Relaxed surfaces of Zr9Hf3O23 (P1)

Miller indices refer to the conventional cell with roughly a = 7.3 Å, b = 7.4 Å, c = 8.5 Å, alpha = 86.7°, beta = 94.8°, gamma = 114.9°. A slab's termination, or an adsorbate's site, needn't be the most stable one. Unless it was free, the lattice is the bulk crystal's, which may come from another functional.

A (021) slab (12 Hf, 92 O and 36 Zr atoms), relaxed in r2SCAN with the first 64 atoms held:
140
Lattice="7.326 0 0 -1.7227 18.1452 0 0 0 27.0058" pbc="T T F"
O 3.979 8.417 11.048
O 6.92 2.307 11.109
O 0.925 14.452 11.051
O 2.136 5.014 11.24
O -0.88 10.998 11.193
O 3.451 17.151 11.281
Hf 7.025 0.174 11.562
Zr 4.014 6.219 11.57
Zr 0.985 12.261 11.561
O 1.603 0.899 11.721
O 5.931 6.947 11.695
O 2.9 12.99 11.71
Zr 1.549 3.017 11.845
Hf 5.856 9.081 11.849
Zr 2.832 15.143 11.852
Zr 3.625 0.417 11.993
Zr 0.59 6.462 11.986
Zr 4.88 12.503 11.978
O 3.551 2.565 12.124
O 0.511 8.623 12.108
O 4.813 14.655 12.151
Hf 5.445 3.271 12.253
Zr 2.436 9.34 12.265
Zr -0.592 15.383 12.26
O -0.012 4.478 12.581
O 4.317 10.536 12.597
O 1.285 16.576 12.594
O 2.497 7.165 12.783
O -0.547 13.169 12.77
O 1.445 11.03 13.149
O 4.475 4.989 13.169
O -1.571 17.099 13.156
O 1.298 2.683 13.846
O 5.555 8.718 13.837
O 2.557 14.765 13.843
O 3.277 0.528 14.217
O 0.223 6.562 14.219
O 4.496 12.563 14.277
O 5.745 3.108 14.362
O 2.749 9.262 14.449
O -0.288 15.27 14.408
Zr 0.284 4.371 14.73
Hf 4.6 10.43 14.731
Zr 1.59 16.475 14.739
O 2.198 5.1 14.878
O -0.821 11.155 14.889
O 3.507 17.203 14.864
Hf 5.154 1.191 15.018
Zr 2.13 7.253 15.021
Zr -0.875 13.273 15.014
Zr 4.179 4.614 15.147
Zr 1.201 10.672 15.162
Zr 5.491 16.717 15.155
O 7.136 0.733 15.277
O 4.112 6.766 15.319
O 1.127 12.821 15.293
Zr 1.735 1.451 15.433
Zr 6.032 7.494 15.429
Hf 3.021 13.527 15.422
O 4.889 14.733 15.749
O 3.616 2.646 15.765
O 0.583 8.687 15.763
O 6.078 5.28 15.938
O 0.072 17.42 15.951
O 4.318 0.389 7.506
O 1.323 6.434 7.514
O 5.613 12.5 7.526
O 4.7 16.259 7.949
O 1.411 0.894 8.038
O 3.408 4.138 7.96
O 2.709 13.022 8.036
O 5.824 7.074 8.117
O 0.309 10.126 8.061
Zr 3.428 1.91 8.389
Hf 0.451 7.964 8.4
O 2.395 8.815 8.417
Zr 4.733 14.016 8.381
O -0.628 14.841 8.448
O 5.41 2.724 8.454
O 1.216 16.456 8.649
O -0.063 4.349 8.665
Zr 5.227 4.86 8.688
O 4.262 10.415 8.651
Zr 2.199 10.908 8.673
Hf -0.821 16.966 8.679
Zr 0.015 2.197 8.95
Zr 1.848 5.167 8.947
Zr 1.309 14.313 8.941
Zr 3.12 17.259 8.946
Zr 4.366 8.295 8.955
Hf 6.12 11.202 8.981
O 6.703 0.259 9.472
O 3.712 6.308 9.464
O 0.654 12.357 9.46
O 1.837 2.93 9.659
O 3.139 15.063 9.662
O 3.857 0.798 9.992
O 0.876 6.882 10.008
O 5.152 12.897 10.016
O 5.077 4.519 10.645
O 2.086 10.587 10.645
O -0.974 16.631 10.643
O 0.648 3.121 16.344
O 4.973 9.19 16.339
O 1.958 15.223 16.356
O 4.873 0.813 16.988
O 1.872 6.853 16.994
O -1.091 12.939 16.999
O 0.906 10.779 17.319
O 5.178 16.818 17.338
O 3.841 4.679 17.399
O 6.366 7.391 17.533
O 3.364 13.398 17.483
O 2.065 1.384 17.558
Hf 3.921 2.514 18.004
Hf 2.71 11.502 18.034
Zr 5.2 14.603 18.033
Zr 5.716 5.437 18.077
Zr 0.892 8.564 18.053
Zr -0.315 17.55 18.073
Zr 0.508 2.753 18.309
Zr 4.831 8.857 18.314
O 2.796 9.383 18.338
Zr 1.805 14.874 18.327
O 5.78 3.349 18.395
O -0.236 15.422 18.361
O 4.655 11.002 18.479
O 0.403 4.9 18.557
Hf 2.299 5.77 18.591
Zr -0.699 11.805 18.605
O 1.62 17.031 18.573
Zr 3.579 17.848 18.616
O 4.303 6.738 18.943
O 1.312 12.801 18.949
O 0.006 0.674 18.981
O -0.675 9.583 19.035
O 3.62 15.587 19.029
O 4.43 1.243 19.459
O 1.419 7.298 19.477
O 5.726 13.32 19.475

A (001) slab (6 Hf, 46 O and 18 Zr atoms), relaxed in r2SCAN with the first 35 atoms held:
70
Lattice="7.326 0 0 -3.1256 6.7643 0 0 0 31.705" pbc="T T F"
O 2.018 5.362 11.848
O -1.35 6.404 11.961
O 3.968 1.925 12.236
O -0.479 1.294 12.454
O -1.033 3.77 12.889
O 1.839 3.079 13.159
O 4.027 5.443 13.381
Zr -1.277 5.529 13.929
Hf 2.123 5.041 14.005
Zr -0.041 2.349 14.163
Hf 3.378 1.869 14.261
O 1.501 0.887 14.602
O 5.36 1.952 14.781
O 0.272 4.368 15.001
O 3.078 3.605 15.296
O 2.575 6.107 15.706
O -1.894 5.398 15.999
O 3.453 0.979 16.206
O 0.019 2.074 16.383
Zr 1.536 0.607 16.844
Zr 5.438 1.082 16.763
Zr 3.555 4.667 17
Zr -0.347 4.201 17.082
O 5.072 3.209 17.449
O 1.634 4.31 17.644
O 3.858 6.64 17.857
O -0.622 5.934 18.133
O 1.998 1.674 18.556
O 4.836 0.944 18.829
O -0.279 3.315 19.05
O 3.6 4.371 19.252
Zr 1.701 3.396 19.599
Zr 5.132 2.92 19.681
Hf 2.967 0.216 19.844
Zr 3.272 6.509 19.94
O -1.099 5.174 7.569
O 4.149 0.878 7.653
O 0.593 1.82 7.851
Zr 2.35 0.383 8.301
Zr 6.121 0.825 8.319
Zr 0.306 3.912 8.576
Zr 4.308 4.582 8.553
O 5.739 3.008 8.951
O 2.393 3.942 8.964
O -2.813 6.402 9.41
O 0.187 5.737 9.622
O 2.64 1.421 10.084
O 5.541 0.75 10.34
O 0.409 3.175 10.545
O 4.273 4.172 10.769
Zr 2.408 3.172 11.067
Zr 5.817 2.725 11.181
Hf 0.532 6.761 11.346
Zr 3.962 6.307 11.471
O 1.368 5.527 20.298
O -2.04 6.517 20.473
O 3.233 2.167 20.718
O 6.187 1.524 20.914
O 5.432 3.936 21.426
O 1.075 3.263 21.584
O 3.292 5.801 22.037
O -0.047 6.691 22.089
Zr -1.964 5.806 22.435
Hf 1.366 5.052 22.486
Hf 2.705 2.101 22.748
Zr -0.891 2.517 22.699
O 0.9 1.101 23.181
O 4.674 1.963 23.363
O -0.527 4.508 23.425
O 2.387 3.812 23.673

A (011) slab (6 Hf, 46 O and 18 Zr atoms), relaxed in r2SCAN with the first 25 atoms held:
70
Lattice="7.326 0 0 -2.4242 10.7341 0 0 0 25.8778" pbc="T T F"
O 6.403 0.791 10.995
O 1.877 5.84 11.237
Hf 0.954 1.662 11.564
O -0.585 3.272 11.849
O 4.981 7.681 11.791
O 2.936 1.3 11.947
Zr 4.861 2.032 11.884
O -1.395 10.312 12.047
Zr 4.014 9.579 12.143
O 3.869 3.908 12.231
O 2.136 8.33 12.182
Zr 0.59 9.934 12.468
O -0.406 5.706 12.856
O 4.921 0.106 13.022
Zr 1.549 6.601 13.35
O 0.653 1.902 13.57
O -0.012 8.214 13.622
Hf 5.445 6.965 13.665
O 3.551 6.252 13.75
Hf -0.301 3.801 13.919
O 1.603 4.541 13.857
O 5.174 2.602 13.995
O 4.475 8.876 14.033
Zr 3.625 4.16 14.259
O 0.223 10.689 14.572
O 2.658 1.361 7.644
O 6.72 1.876 7.858
Zr 4.544 2.282 8.105
O 1.338 8.527 8.183
O 3.134 3.83 8.281
Hf 1.241 2.759 8.47
O 4.771 0.345 8.568
O -1.533 9.392 8.595
Hf 0.417 10.174 8.587
O 0.147 4.413 8.704
Zr 6.785 0.087 9.039
O 3.412 6.605 9.289
Zr 5.208 7.485 9.834
O 4.631 2.746 9.983
Zr 1.841 7.782 10.002
O -0.103 7.043 10.051
O 3.7 9.069 10.105
Zr 3.43 4.657 10.254
O 5.324 5.402 10.299
O 1.656 3.259 10.429
O 0.823 9.706 10.448
Zr -0.016 4.953 10.59
Zr 4.546 0.868 15.232
O 2.933 2.473 15.375
O 1.386 6.901 15.354
Zr 1.108 1.151 15.539
O 6.535 0.439 15.552
O -1.549 7.434 15.676
O -0.02 3.089 15.796
Zr 0.304 8.751 15.807
O 2.217 9.548 15.801
Zr 4.238 9.067 15.999
O 3.352 4.849 16.286
O -1.29 9.922 16.517
Hf 5.129 5.793 16.765
O -0.202 5.484 17.089
O 4.398 1.428 17.157
Zr 1.783 6.358 17.24
O 3.735 7.293 17.256
Zr 3.25 3.024 17.378
O 1.415 1.985 17.525
O 0.799 7.985 17.622
Zr -0.026 3.576 17.691
O 5.207 3.996 17.949
O 1.764 4.453 18.318

A (010) slab (6 Hf, 46 O and 18 Zr atoms), relaxed in r2SCAN with the first 30 atoms held:
70
Lattice="7.326 0 0 0.7015 8.5019 0 0 0 29.1749" pbc="T T F"
O 7.443 4.968 11.947
O 3.349 0.676 11.972
O 6.025 7.575 12.039
Zr 0.68 7.024 12.107
O 1.355 2.819 12.421
O 4.57 5.221 12.644
Zr 5.256 1.018 12.973
O 7.237 0.455 13.069
O 2.579 7.347 13.089
O 5.875 3.095 13.192
Zr 1.832 1.089 13.441
Hf 0.4 4.074 13.888
O 3.709 2.072 14.196
O 2.305 4.688 14.305
O 7.622 6.223 14.262
Zr 4.326 4.139 14.378
O 5.683 8.428 14.68
O 0.853 2.348 14.913
Zr 2.251 6.607 15.21
O 4.253 6.084 15.301
O 2.136 0.184 15.393
Hf 6.146 6.691 15.684
Zr 4.014 1.179 16.148
O 0.689 7.688 16.437
O 5.931 1.808 16.536
O 3.979 3.413 16.483
Zr 0.59 1.249 16.625
O 1.999 5.551 16.942
O 5.177 7.944 17.173
O 0.511 3.209 17.543
O 3.6 6.481 7.718
O 0.716 0.336 7.932
O 7.332 6.439 8.291
Zr 5.349 6.974 8.539
O 5.133 0.587 8.68
Hf 1.873 7.097 8.705
Zr 7.144 1.334 9.36
O 1.817 2.065 9.674
O 7.1 3.483 9.793
O 3.776 7.922 9.789
Zr 3.715 1.378 10.003
O 5.2 5.771 10.159
O 0.996 8.195 10.429
O 3.665 3.45 10.583
Hf 1.599 3.867 10.72
O 2.171 5.906 10.663
O 5.579 1.781 10.959
Zr 5.584 3.979 11.161
Zr 4.091 6.915 11.609
Hf 5.862 3.727 17.492
O 2.514 1.59 17.638
O 6.44 5.744 17.556
Zr 2.455 3.846 17.993
Zr 0.97 6.788 18.409
O 0.266 0.497 18.648
O 4.38 4.8 18.859
Zr 4.925 6.872 18.863
O 2.872 7.332 18.993
O 5.513 2.504 19.139
O 1.375 5.017 19.435
Zr 2.131 0.883 19.624
O 6.773 7.25 19.764
O 4.027 0.183 19.944
O 2.716 2.89 19.922
Zr 6.049 0.855 20.22
Hf 4.726 3.586 20.771
Zr 0.988 3.721 20.937
O 0.692 1.579 20.96
O 6.438 4.43 21.192
O 5.196 1.928 21.647
